Relaxed structures from a DFT study of the etch step (*O)3SiF + HF(g) + iPrOH(g) → (*O)2SiF2 + *OH + CH3(CH(CH3)(OH))(g) (HF breaking the Si-O back bond, with iPrOH as the proton's relay) on α-cristobalite SiO2(101) with 4.9 single silanols per nm²

They can include metastable forms, forms that only their symmetry keeps from distorting, and reference structures, such as a clean host or a free molecule. Many lattices were held, and may come from another functional. Learned potentials proposed many of the starting structures, and made any amorphous part.

A slab (3 C, 2 F, 24 H, 64 O and 32 Si atoms), relaxed in r2SCAN+rVV10 with the first 40 atoms held:
125
Lattice="12.8567 0 0 -2.0524 12.6918 0 0 0 27.5" pbc="T T F"
H 7.08 2.814 6
H 3.353 5.987 6
H -0.375 9.16 6
H 8.755 12.333 6
H 1.73 0.184 6.474
H 10.859 3.357 6.474
H 7.132 6.53 6.474
H 3.405 9.703 6.474
O 5.86 1.102 7.332
O 2.133 4.275 7.332
O 11.262 7.448 7.332
O 7.535 10.621 7.332
Si 6.589 2.542 7.355
Si 2.862 5.715 7.355
Si -0.866 8.888 7.355
Si 8.264 12.061 7.355
Si 2.254 0.295 7.843
O 9.267 0.518 7.773
Si 11.383 3.467 7.843
O 5.539 3.691 7.773
Si 7.656 6.64 7.843
O 1.812 6.864 7.773
Si 3.929 9.813 7.843
O 10.941 10.037 7.773
O 0 2.816 7.898
O 9.129 5.989 7.898
O 5.402 9.162 7.898
O 1.675 12.335 7.898
Si 5.232 0.017 8.345
O 2.383 1.84 8.29
Si 1.505 3.19 8.345
O 11.512 5.013 8.29
Si 10.634 6.363 8.345
O 7.785 8.186 8.29
Si 6.907 9.536 8.345
O 4.058 11.358 8.29
O 7.806 2.577 8.414
O 4.078 5.75 8.414
O 0.351 8.923 8.414
O 9.481 12.096 8.414
Si 9.11 1.721 8.847
O 10.408 2.68 8.866
Si 5.378 4.892 8.854
O 6.681 5.847 8.868
Si 1.648 8.065 8.853
O 2.954 9.018 8.867
Si 10.779 11.238 8.85
O -0.772 12.191 8.866
O 5.235 0.635 9.841
O 1.547 3.873 9.799
O 10.643 6.996 9.829
O 6.928 10.158 9.834
O 8.95 1.132 10.344
O 1.429 7.49 10.345
O 10.56 10.664 10.34
O 5.2 4.308 10.358
O 0.224 2.119 11.202
Si 0.917 3.58 11.247
Si 4.646 0.377 11.321
O 9.208 5.351 11.286
Si 10.01 6.763 11.293
O 5.51 8.497 11.3
Si 6.317 9.902 11.302
O 1.872 11.629 11.373
O -0.159 4.722 11.614
O 3.616 1.558 11.714
O 9.009 7.971 11.658
O 5.297 11.109 11.662
Si 9.509 1.353 11.849
Si -1.726 10.835 11.847
Si 5.706 4.494 11.884
Si 1.951 7.64 11.871
O 3.43 7.002 12.004
O -0.267 10.158 11.952
O 10.986 0.752 12.06
O 7.171 3.853 12.13
O 9.588 2.918 12.222
O -1.555 12.396 12.238
Si 12.538 1.091 12.34
O 2.115 3.659 12.328
O 5.813 6.05 12.295
O 2.095 9.185 12.322
O 5.87 0.443 12.39
Si 8.717 4.268 12.385
O 11.197 6.748 12.389
Si 4.948 7.412 12.37
O 7.488 9.934 12.408
Si 1.229 10.556 12.417
Si 5.151 12.297 12.743
O 8.494 0.555 12.825
Si 3.363 2.749 12.789
Si -0.362 5.859 12.756
O 0.934 6.825 12.83
Si 8.826 9.107 12.81
O 10.102 10.094 12.843
O 4.71 3.665 12.869
O -0.116 1.793 13.797
O 8.845 4.857 13.891
O 5.153 7.969 13.884
O 1.182 11.128 13.917
H 6.259 2.492 14.034
H 0.789 1.774 14.149
H 4.737 8.8 14.134
O 2.911 2.175 14.232
O -0.707 5.147 14.177
H 9.727 5.113 14.196
F 4.952 11.62 14.162
H -0.401 4.24 14.299
O 8.679 8.471 14.286
H 1.848 11.708 14.313
H 7.848 8.03 14.489
H 3.456 1.494 14.674
O 6.487 1.847 14.723
H 5.444 1.006 15.021
F 4.625 0.422 15.222
H 6.235 4.446 15.444
H 8.117 2.839 15.485
C 7.134 2.523 15.85
C 6.321 3.727 16.264
H 7.825 0.609 16.559
H 5.318 3.426 16.579
C 7.283 1.48 16.932
H 6.809 4.234 17.1
H 6.304 1.155 17.294
H 7.838 1.9 17.773

A slab (3 C, 2 F, 24 H, 64 O and 32 Si atoms), relaxed in r2SCAN+rVV10 with the first 40 atoms held:
125
Lattice="12.8567 0 0 -2.0524 12.6918 0 0 0 27.5" pbc="T T F"
H 7.08 2.814 6
H 3.353 5.987 6
H -0.375 9.16 6
H 8.755 12.333 6
H 1.73 0.184 6.474
H 10.859 3.357 6.474
H 7.132 6.53 6.474
H 3.405 9.703 6.474
O 5.86 1.102 7.332
O 2.133 4.275 7.332
O 11.262 7.448 7.332
O 7.535 10.621 7.332
Si 6.589 2.542 7.355
Si 2.862 5.715 7.355
Si -0.866 8.888 7.355
Si 8.264 12.061 7.355
Si 2.254 0.295 7.843
O 9.267 0.518 7.773
Si 11.383 3.467 7.843
O 5.539 3.691 7.773
Si 7.656 6.64 7.843
O 1.812 6.864 7.773
Si 3.929 9.813 7.843
O 10.941 10.037 7.773
O 0 2.816 7.898
O 9.129 5.989 7.898
O 5.402 9.162 7.898
O 1.675 12.335 7.898
Si 5.232 0.017 8.345
O 2.383 1.84 8.29
Si 1.505 3.19 8.345
O 11.512 5.013 8.29
Si 10.634 6.363 8.345
O 7.785 8.186 8.29
Si 6.907 9.536 8.345
O 4.058 11.358 8.29
O 7.806 2.577 8.414
O 4.078 5.75 8.414
O 0.351 8.923 8.414
O 9.481 12.096 8.414
Si 5.379 4.894 8.848
Si 10.778 11.24 8.849
Si 9.105 1.715 8.853
O 10.407 2.676 8.865
O 6.682 5.846 8.871
Si 1.649 8.067 8.854
O 2.955 9.017 8.867
O -0.773 12.193 8.865
O 5.293 0.63 9.835
O 1.548 3.852 9.814
O 10.639 7.007 9.826
O 6.905 10.171 9.824
O 8.914 1.118 10.336
O 10.566 10.678 10.347
O 5.192 4.314 10.356
O 1.434 7.512 10.359
O 0.155 2.137 11.213
O 1.752 11.637 11.216
Si 4.634 0.338 11.271
Si 0.897 3.573 11.255
O 9.2 5.349 11.253
Si 9.98 6.775 11.279
O 5.409 8.615 11.318
Si 6.232 10.033 11.288
O 3.613 1.574 11.56
O -0.141 4.751 11.618
O 8.974 7.98 11.637
O 5.3 11.299 11.601
Si 9.418 1.305 11.862
Si 5.682 4.542 11.876
Si 1.927 7.68 11.893
Si 11.07 10.864 11.873
O 10.918 0.737 12.059
O 3.4 7.057 12.086
O -0.322 10.211 12.053
O 9.514 2.888 12.206
O 7.142 3.929 12.185
Si 12.451 1.109 12.343
O 5.753 6.101 12.271
O 2.051 9.235 12.336
Si 1.206 10.612 12.35
O -1.615 12.425 12.275
O 2.086 3.598 12.361
Si 8.716 4.276 12.369
O 11.164 6.756 12.382
Si 4.929 7.497 12.385
O 7.426 9.967 12.384
O 5.714 0.331 12.463
Si 3.367 2.681 12.701
Si -0.385 5.887 12.751
O 0.891 6.877 12.844
Si 8.746 9.125 12.778
O 10.032 10.105 12.84
O 8.439 0.517 12.856
O 4.675 3.671 12.855
Si 5.041 12.273 12.968
O -0.221 1.831 13.8
O 1.348 11.354 13.805
O 8.935 4.889 13.857
O 5.202 8.032 13.898
F 4.869 10.944 13.92
H 5.069 8.98 14.043
O 3.061 1.946 14.123
H 9.837 5.134 14.111
H 3.292 1.008 14.178
H 0.664 1.76 14.184
H 5.574 3.02 14.216
H -0.477 4.23 14.249
O -0.73 5.158 14.168
O 8.569 8.471 14.248
H 2.114 11.101 14.331
H 7.696 8.108 14.434
F 6.809 0.41 14.584
H 6.327 1.567 14.747
H 6.272 5.216 14.835
O 5.916 2.545 15.014
H 7.832 3.335 15.213
C 6.897 3.368 15.776
C 6.361 4.775 15.831
H 5.387 4.802 16.327
H 7.059 5.398 16.393
H 7.365 1.662 17.009
C 7.044 2.7 17.119
H 6.1 2.725 17.669
H 7.802 3.23 17.7

A slab (3 C, 2 F, 24 H, 64 O and 32 Si atoms), relaxed in r2SCAN+rVV10 with the first 40 atoms held:
125
Lattice="12.8567 0 0 -2.0524 12.6918 0 0 0 27.5" pbc="T T F"
H 7.08 2.814 6
H 3.353 5.987 6
H -0.375 9.16 6
H 8.755 12.333 6
H 1.73 0.184 6.474
H 10.859 3.357 6.474
H 7.132 6.53 6.474
H 3.405 9.703 6.474
O 5.86 1.102 7.332
O 2.133 4.275 7.332
O 11.262 7.448 7.332
O 7.535 10.621 7.332
Si 6.589 2.542 7.355
Si 2.862 5.715 7.355
Si -0.866 8.888 7.355
Si 8.264 12.061 7.355
Si 2.254 0.295 7.843
O 9.267 0.518 7.773
Si 11.383 3.467 7.843
O 5.539 3.691 7.773
Si 7.656 6.64 7.843
O 1.812 6.864 7.773
Si 3.929 9.813 7.843
O 10.941 10.037 7.773
O 0 2.816 7.898
O 9.129 5.989 7.898
O 5.402 9.162 7.898
O 1.675 12.335 7.898
Si 5.232 0.017 8.345
O 2.383 1.84 8.29
Si 1.505 3.19 8.345
O 11.512 5.013 8.29
Si 10.634 6.363 8.345
O 7.785 8.186 8.29
Si 6.907 9.536 8.345
O 4.058 11.358 8.29
O 7.806 2.577 8.414
O 4.078 5.75 8.414
O 0.351 8.923 8.414
O 9.481 12.096 8.414
Si 5.381 4.894 8.847
Si 9.103 1.715 8.864
O 10.408 2.671 8.868
O 6.682 5.852 8.865
Si 1.651 8.065 8.852
O 2.954 9.021 8.867
Si 10.78 11.238 8.851
O -0.772 12.192 8.868
O 5.222 0.675 9.815
O 1.551 3.842 9.816
O 10.713 6.985 9.827
O 6.846 10.219 9.812
O 5.215 4.309 10.344
O 1.464 7.474 10.343
O 10.573 10.66 10.345
O 8.918 1.152 10.378
O 0.175 2.109 11.215
O 9.31 5.254 11.215
Si 4.658 0.526 11.316
Si 0.888 3.562 11.25
Si 10.08 6.679 11.271
O 5.625 8.447 11.291
Si 6.39 9.868 11.315
O 2.012 11.718 11.456
O 3.498 1.623 11.635
O -0.169 4.734 11.586
O 9.041 7.846 11.63
Si -1.681 10.82 11.842
Si 9.471 1.332 11.89
Si 5.72 4.497 11.868
Si 2.001 7.65 11.862
O -0.174 10.263 11.903
O 10.952 0.715 12.039
O 3.481 7.026 12.03
O 5.427 10.996 11.995
O 7.195 3.878 12.11
O 7.699 9.927 12.245
O 5.923 0.839 12.272
Si 12.492 1.07 12.344
O 9.579 2.884 12.316
O 5.857 6.045 12.291
O 2.146 9.206 12.263
O -1.602 12.373 12.282
O 2.028 3.651 12.392
Si 8.74 4.26 12.364
O 11.227 6.726 12.41
Si 5.005 7.415 12.385
Si 1.325 10.594 12.397
Si 8.92 9.013 12.744
Si 3.338 2.785 12.765
O 4.664 3.718 12.813
Si -0.31 5.855 12.751
O 0.975 6.834 12.818
O 10.241 9.943 12.834
O 8.521 0.568 12.961
H 5.823 1.293 13.129
Si 5.748 11.872 13.309
O -0.177 1.77 13.808
O 8.926 4.979 13.823
O 5.091 8.062 13.87
O 1.285 11.094 13.942
H 0.693 1.651 14.216
O 3.038 2.173 14.236
H 9.834 4.962 14.162
O -0.633 5.131 14.175
H 5.967 8.261 14.224
O 8.525 8.355 14.178
F 4.444 11.986 14.221
H -0.281 4.241 14.299
H 8.728 7.417 14.28
F 6.683 11.122 14.344
H 2.124 11.087 14.411
H 3.845 1.912 14.718
H 6.351 3.691 14.839
O 5.671 1.785 14.928
H 8.315 2.188 15.014
H 5.986 0.959 15.318
C 6.354 2.894 15.587
C 7.776 2.496 15.912
H 8.31 3.336 16.359
H 4.532 3.576 16.526
H 7.789 1.669 16.633
C 5.558 3.325 16.802
H 6.013 4.208 17.259
H 5.535 2.527 17.551

A slab (3 C, 2 F, 24 H, 64 O and 32 Si atoms), relaxed in r2SCAN+rVV10 with the first 40 atoms held:
125
Lattice="12.8567 0 0 -2.0524 12.6918 0 0 0 27.5" pbc="T T F"
H 7.08 2.814 6
H 3.353 5.987 6
H -0.375 9.16 6
H 8.755 12.333 6
H 1.73 0.184 6.474
H 10.859 3.357 6.474
H 7.132 6.53 6.474
H 3.405 9.703 6.474
O 5.86 1.102 7.332
O 2.133 4.275 7.332
O 11.262 7.448 7.332
O 7.535 10.621 7.332
Si 6.589 2.542 7.355
Si 2.862 5.715 7.355
Si -0.866 8.888 7.355
Si 8.264 12.061 7.355
Si 2.254 0.295 7.843
O 9.267 0.518 7.773
Si 11.383 3.467 7.843
O 5.539 3.691 7.773
Si 7.656 6.64 7.843
O 1.812 6.864 7.773
Si 3.929 9.813 7.843
O 10.941 10.037 7.773
O 0 2.816 7.898
O 9.129 5.989 7.898
O 5.402 9.162 7.898
O 1.675 12.335 7.898
Si 5.232 0.017 8.345
O 2.383 1.84 8.29
Si 1.505 3.19 8.345
O 11.512 5.013 8.29
Si 10.634 6.363 8.345
O 7.785 8.186 8.29
Si 6.907 9.536 8.345
O 4.058 11.358 8.29
O 7.806 2.577 8.414
O 4.078 5.75 8.414
O 0.351 8.923 8.414
O 9.481 12.096 8.414
Si 9.112 1.723 8.845
O 10.409 2.681 8.867
Si 5.378 4.891 8.855
O 6.68 5.848 8.865
Si 1.649 8.064 8.857
O 2.953 9.021 8.865
Si 10.776 11.236 8.851
O -0.773 12.188 8.868
O 1.534 3.859 9.807
O 10.669 7.022 9.815
O 6.921 10.168 9.83
O 5.225 0.619 9.851
O 8.956 1.149 10.348
O 10.52 10.661 10.335
O 5.213 4.293 10.351
O 1.456 7.482 10.351
O 0.186 2.134 11.232
O 9.198 5.363 11.201
Si 4.609 0.409 11.33
Si 0.895 3.59 11.256
Si 9.995 6.774 11.252
O 5.481 8.528 11.296
Si 6.285 9.927 11.29
O 1.8 11.681 11.411
O -0.178 4.748 11.6
O 8.979 7.975 11.601
O 5.285 11.156 11.632
O 3.612 1.625 11.693
Si 11.082 10.827 11.845
Si 9.493 1.395 11.856
Si 5.7 4.524 11.882
Si 1.942 7.67 11.889
O -0.319 10.15 11.933
O 10.952 0.776 12.116
O 7.175 3.908 12.146
O 3.417 7.046 12.095
O 9.585 2.961 12.225
O 5.821 6.093 12.221
O -1.608 12.386 12.237
Si 8.719 4.32 12.347
O 2.052 9.225 12.297
O 5.826 0.459 12.415
Si 12.516 1.096 12.369
O 2.075 3.677 12.351
O 11.152 6.763 12.382
Si 4.949 7.446 12.393
O 7.458 9.968 12.4
Si 1.165 10.573 12.425
Si -0.39 5.888 12.736
Si 5.124 12.332 12.71
O 8.441 0.627 12.821
Si 3.36 2.798 12.793
O 0.896 6.857 12.827
Si 8.769 9.091 12.761
O 10.051 10.072 12.842
O 4.669 3.752 12.862
O -0.109 1.769 13.833
O 8.966 5.002 13.812
O 5.1 8.041 13.889
O 1.053 11.107 13.932
H 9.897 5.024 14.092
H 0.808 1.767 14.157
O 2.925 2.201 14.23
O -0.78 5.177 14.154
H 5.993 8.212 14.214
O 8.424 8.372 14.178
F 4.989 11.688 14.16
H 8.772 7.484 14.323
H -0.355 4.336 14.361
H 1.691 11.674 14.39
H 6.942 2.094 14.471
H 3.479 1.527 14.676
F 4.393 0.339 15.336
H 9.113 1.347 15.435
H 9 3.11 15.462
C 7.101 2.132 15.557
H 5.338 0.595 15.7
H 6.641 4.208 15.721
H 7.099 0.151 15.8
C 8.576 2.193 15.875
H 5.234 3.159 15.921
O 6.56 0.887 16.128
C 6.298 3.264 16.148
H 8.731 2.19 16.957
H 6.427 3.3 17.233

A slab (3 C, 2 F, 24 H, 64 O and 32 Si atoms), relaxed in r2SCAN+rVV10 with the first 40 atoms held:
125
Lattice="12.8567 0 0 -2.0524 12.6918 0 0 0 27.5" pbc="T T F"
H 7.08 2.814 6
H 3.353 5.987 6
H -0.375 9.16 6
H 8.755 12.333 6
H 1.73 0.184 6.474
H 10.859 3.357 6.474
H 7.132 6.53 6.474
H 3.405 9.703 6.474
O 5.86 1.102 7.332
O 2.133 4.275 7.332
O 11.262 7.448 7.332
O 7.535 10.621 7.332
Si 6.589 2.542 7.355
Si 2.862 5.715 7.355
Si -0.866 8.888 7.355
Si 8.264 12.061 7.355
Si 2.254 0.295 7.843
O 9.267 0.518 7.773
Si 11.383 3.467 7.843
O 5.539 3.691 7.773
Si 7.656 6.64 7.843
O 1.812 6.864 7.773
Si 3.929 9.813 7.843
O 10.941 10.037 7.773
O 0 2.816 7.898
O 9.129 5.989 7.898
O 5.402 9.162 7.898
O 1.675 12.335 7.898
Si 5.232 0.017 8.345
O 2.383 1.84 8.29
Si 1.505 3.19 8.345
O 11.512 5.013 8.29
Si 10.634 6.363 8.345
O 7.785 8.186 8.29
Si 6.907 9.536 8.345
O 4.058 11.358 8.29
O 7.806 2.577 8.414
O 4.078 5.75 8.414
O 0.351 8.923 8.414
O 9.481 12.096 8.414
Si 9.111 1.722 8.846
O 10.409 2.681 8.866
Si 5.379 4.891 8.852
O 6.68 5.848 8.867
Si 1.649 8.064 8.858
O 2.954 9.019 8.865
Si 10.777 11.237 8.852
O -0.773 12.19 8.867
O 5.23 0.637 9.84
O 1.538 3.866 9.803
O 10.665 7.013 9.819
O 6.907 10.162 9.835
O 8.948 1.148 10.347
O 10.539 10.665 10.341
O 5.215 4.291 10.351
O 1.448 7.489 10.354
O 0.197 2.133 11.225
O 9.181 5.364 11.214
Si 4.613 0.393 11.311
Si 0.9 3.59 11.251
Si 9.991 6.771 11.257
O 5.486 8.528 11.325
Si 6.28 9.937 11.304
O 1.818 11.654 11.355
O -0.173 4.744 11.602
O 8.983 7.978 11.602
O 3.59 1.59 11.682
O 5.285 11.162 11.658
Si 9.483 1.385 11.857
Si 5.696 4.517 11.879
Si 1.935 7.668 11.893
Si 11.087 10.837 11.857
O -0.309 10.172 11.972
O 10.952 0.778 12.096
O 3.407 7.038 12.09
O 9.58 2.955 12.22
O 7.168 3.906 12.18
O 5.793 6.078 12.243
O 2.093 3.678 12.338
O 2.052 9.22 12.312
O -1.609 12.396 12.25
O 5.817 0.457 12.399
Si 12.509 1.104 12.363
Si 8.723 4.314 12.361
O 11.148 6.752 12.386
Si 4.934 7.445 12.407
O 7.465 9.972 12.402
Si 1.19 10.585 12.414
Si -0.393 5.879 12.741
O 8.443 0.619 12.826
Si 3.348 2.764 12.778
O 0.89 6.855 12.831
Si 8.773 9.094 12.764
O 10.056 10.074 12.844
Si 5.115 12.335 12.754
O 4.696 3.683 12.858
O -0.125 1.796 13.821
O 8.973 4.982 13.83
O 5.059 8.018 13.912
O 1.134 11.188 13.903
H 6.15 2.516 13.992
H 9.9 4.986 14.122
H 0.785 1.771 14.16
O 2.908 2.175 14.217
O -0.773 5.157 14.154
H 5.934 8.262 14.237
O 8.437 8.372 14.181
F 4.939 11.683 14.179
H -0.378 4.294 14.328
H 8.776 7.481 14.32
H 1.855 11.666 14.335
H 3.451 1.497 14.667
O 6.425 1.917 14.705
H 5.404 1.036 15.091
H 6.228 4.554 15.227
F 4.604 0.452 15.304
H 8.12 2.936 15.255
C 7.163 2.665 15.717
C 6.402 3.916 16.098
H 7.895 0.805 16.517
H 5.436 3.658 16.543
H 6.977 4.497 16.823
C 7.393 1.71 16.865
H 6.444 1.428 17.33
H 8.019 2.186 17.621

A slab (3 C, 2 F, 24 H, 64 O and 32 Si atoms), relaxed in r2SCAN+rVV10 with the first 40 atoms held:
125
Lattice="12.8567 0 0 -2.0524 12.6918 0 0 0 27.5" pbc="T T F"
H 7.08 2.814 6
H 3.353 5.987 6
H -0.375 9.16 6
H 8.755 12.333 6
H 1.73 0.184 6.474
H 10.859 3.357 6.474
H 7.132 6.53 6.474
H 3.405 9.703 6.474
O 5.86 1.102 7.332
O 2.133 4.275 7.332
O 11.262 7.448 7.332
O 7.535 10.621 7.332
Si 6.589 2.542 7.355
Si 2.862 5.715 7.355
Si -0.866 8.888 7.355
Si 8.264 12.061 7.355
Si 2.254 0.295 7.843
O 9.267 0.518 7.773
Si 11.383 3.467 7.843
O 5.539 3.691 7.773
Si 7.656 6.64 7.843
O 1.812 6.864 7.773
Si 3.929 9.813 7.843
O 10.941 10.037 7.773
O 0 2.816 7.898
O 9.129 5.989 7.898
O 5.402 9.162 7.898
O 1.675 12.335 7.898
Si 5.232 0.017 8.345
O 2.383 1.84 8.29
Si 1.505 3.19 8.345
O 11.512 5.013 8.29
Si 10.634 6.363 8.345
O 7.785 8.186 8.29
Si 6.907 9.536 8.345
O 4.058 11.358 8.29
O 7.806 2.577 8.414
O 4.078 5.75 8.414
O 0.351 8.923 8.414
O 9.481 12.096 8.414
Si 9.111 1.723 8.848
Si 10.772 11.236 8.849
O 10.409 2.68 8.865
Si 5.378 4.891 8.854
O 6.68 5.848 8.865
Si 1.65 8.065 8.855
O 2.954 9.021 8.866
O -0.773 12.184 8.869
O 5.247 0.627 9.846
O 1.538 3.835 9.82
O 10.682 7.015 9.817
O 6.92 10.168 9.831
O 5.193 4.3 10.347
O 10.486 10.657 10.327
O 8.954 1.152 10.352
O 1.466 7.491 10.356
O 0.16 2.114 11.237
O 9.218 5.332 11.188
Si 4.595 0.377 11.305
Si 0.901 3.555 11.271
Si 10.009 6.744 11.251
O 5.489 8.511 11.283
Si 6.29 9.916 11.29
O 1.765 11.652 11.281
O -0.151 4.734 11.618
O 8.981 7.937 11.595
O 3.601 1.591 11.675
O 5.288 11.133 11.654
Si 11.054 10.809 11.833
Si 9.471 1.387 11.87
Si 5.692 4.506 11.876
Si 1.941 7.679 11.895
O -0.339 10.141 11.882
O 10.928 0.756 12.132
O 7.173 3.9 12.098
O 3.416 7.068 12.129
O 9.581 2.95 12.249
O 5.807 6.075 12.239
O -1.634 12.362 12.245
Si 8.711 4.307 12.341
O 2.041 9.236 12.315
Si 1.143 10.586 12.342
O 5.775 0.381 12.427
Si 12.492 1.076 12.376
O 2.069 3.605 12.384
O 11.161 6.738 12.386
Si 4.961 7.442 12.39
O 7.465 9.935 12.399
Si -0.376 5.873 12.749
Si 5.104 12.314 12.73
O 8.401 0.628 12.82
Si 3.376 2.743 12.802
O 4.668 3.721 12.847
O 0.897 6.869 12.834
Si 8.77 9.048 12.756
O 10.053 10.029 12.842
O -0.113 1.743 13.839
O 8.922 5.022 13.795
O 1.077 11.245 13.809
O 5.149 8.067 13.88
H 0.799 1.704 14.169
O 2.985 2.124 14.24
H 9.821 4.965 14.151
O -0.727 5.174 14.179
H 6.061 8.18 14.181
O 8.424 8.309 14.165
F 4.983 11.654 14.174
H 8.702 7.387 14.252
H -0.332 4.312 14.355
H 1.778 11.054 14.463
H 3.595 1.563 14.752
H 1.515 8.594 15.189
H 3.773 10.646 15.362
H 3.234 8.228 15.456
O 2.909 10.871 15.739
F 4.614 0.683 15.898
C 2.302 8.525 15.946
H 2.715 12.424 15.899
H 0.407 10.471 16.473
H 2.025 7.738 16.652
C 2.453 9.841 16.676
C 1.158 10.355 17.26
H 3.218 9.763 17.458
H 1.302 11.319 17.754
H 0.777 9.644 17.995

A slab (3 C, 2 F, 24 H, 64 O and 32 Si atoms), relaxed in r2SCAN+rVV10 with the first 40 atoms held:
125
Lattice="12.8567 0 0 -2.0524 12.6918 0 0 0 27.5" pbc="T T F"
H 7.08 2.814 6
H 3.353 5.987 6
H -0.375 9.16 6
H 8.755 12.333 6
H 1.73 0.184 6.474
H 10.859 3.357 6.474
H 7.132 6.53 6.474
H 3.405 9.703 6.474
O 5.86 1.102 7.332
O 2.133 4.275 7.332
O 11.262 7.448 7.332
O 7.535 10.621 7.332
Si 6.589 2.542 7.355
Si 2.862 5.715 7.355
Si -0.866 8.888 7.355
Si 8.264 12.061 7.355
Si 2.254 0.295 7.843
O 9.267 0.518 7.773
Si 11.383 3.467 7.843
O 5.539 3.691 7.773
Si 7.656 6.64 7.843
O 1.812 6.864 7.773
Si 3.929 9.813 7.843
O 10.941 10.037 7.773
O 0 2.816 7.898
O 9.129 5.989 7.898
O 5.402 9.162 7.898
O 1.675 12.335 7.898
Si 5.232 0.017 8.345
O 2.383 1.84 8.29
Si 1.505 3.19 8.345
O 11.512 5.013 8.29
Si 10.634 6.363 8.345
O 7.785 8.186 8.29
Si 6.907 9.536 8.345
O 4.058 11.358 8.29
O 7.806 2.577 8.414
O 4.078 5.75 8.414
O 0.351 8.923 8.414
O 9.481 12.096 8.414
Si 9.108 1.723 8.849
Si 10.779 11.237 8.848
O 10.411 2.675 8.868
Si 5.375 4.893 8.857
O 6.682 5.845 8.865
Si 1.647 8.064 8.85
O 2.953 9.019 8.867
O -0.773 12.191 8.867
O 5.275 0.647 9.83
O 1.523 3.837 9.823
O 10.694 6.992 9.823
O 6.918 10.153 9.84
O 1.416 7.49 10.338
O 10.56 10.654 10.337
O 8.934 1.157 10.359
O 5.169 4.329 10.357
Si 4.639 0.387 11.284
O 0.16 2.138 11.263
Si 0.901 3.581 11.288
O 9.233 5.342 11.252
Si 10.05 6.744 11.274
O 5.555 8.46 11.332
Si 6.322 9.876 11.312
O 1.822 11.655 11.273
O 3.611 1.572 11.643
O 9.048 7.966 11.588
O -0.136 4.755 11.666
O 5.295 11.077 11.688
Si -1.74 10.829 11.846
Si 9.469 1.369 11.871
Si 5.691 4.499 11.885
O 3.438 6.986 11.949
Si 1.973 7.644 11.85
O 7.17 3.867 12.03
O -0.267 10.185 11.974
O 10.93 0.732 12.109
O -1.602 12.39 12.24
O 9.546 2.917 12.302
O 5.811 6.046 12.332
O 2.112 9.204 12.271
Si 1.258 10.569 12.335
O 5.832 0.417 12.388
Si 12.487 1.084 12.375
O 2.093 3.601 12.38
Si 8.693 4.293 12.366
O 11.204 6.742 12.399
Si 4.93 7.407 12.407
O 7.508 9.913 12.409
Si 5.102 12.272 12.744
O 8.464 0.528 12.845
Si 3.387 2.72 12.769
Si -0.327 5.902 12.808
O 0.956 6.881 12.842
Si 8.838 9.052 12.77
O 10.107 10.059 12.845
O 4.682 3.681 12.851
O 1.407 11.275 13.801
O -0.216 1.701 13.866
O 8.925 4.9 13.854
O 4.849 8.024 13.887
H 8.712 5.83 14.022
O 8.646 8.207 14.14
H 0.673 1.939 14.165
O 3.017 2.019 14.192
F 4.93 11.668 14.194
H 7.57 12.087 14.178
O -0.488 5.278 14.288
H 5.527 8.555 14.33
H 3.382 1.142 14.358
H 11.523 4.86 14.486
H 1.673 10.71 14.532
H 8 8.557 14.78
O 7.926 11.441 14.808
H 9.799 12.261 15.019
H 7.099 10.362 15.207
H 10.169 1.355 15.422
F 6.662 9.483 15.432
C 8.932 12.06 15.657
C 10.452 0.666 16.223
H 9.652 10.114 16.238
C 9.294 11.035 16.705
H 11.224 1.16 16.818
H 9.581 0.481 16.858
H 8.43 10.799 17.332
H 10.088 11.425 17.345
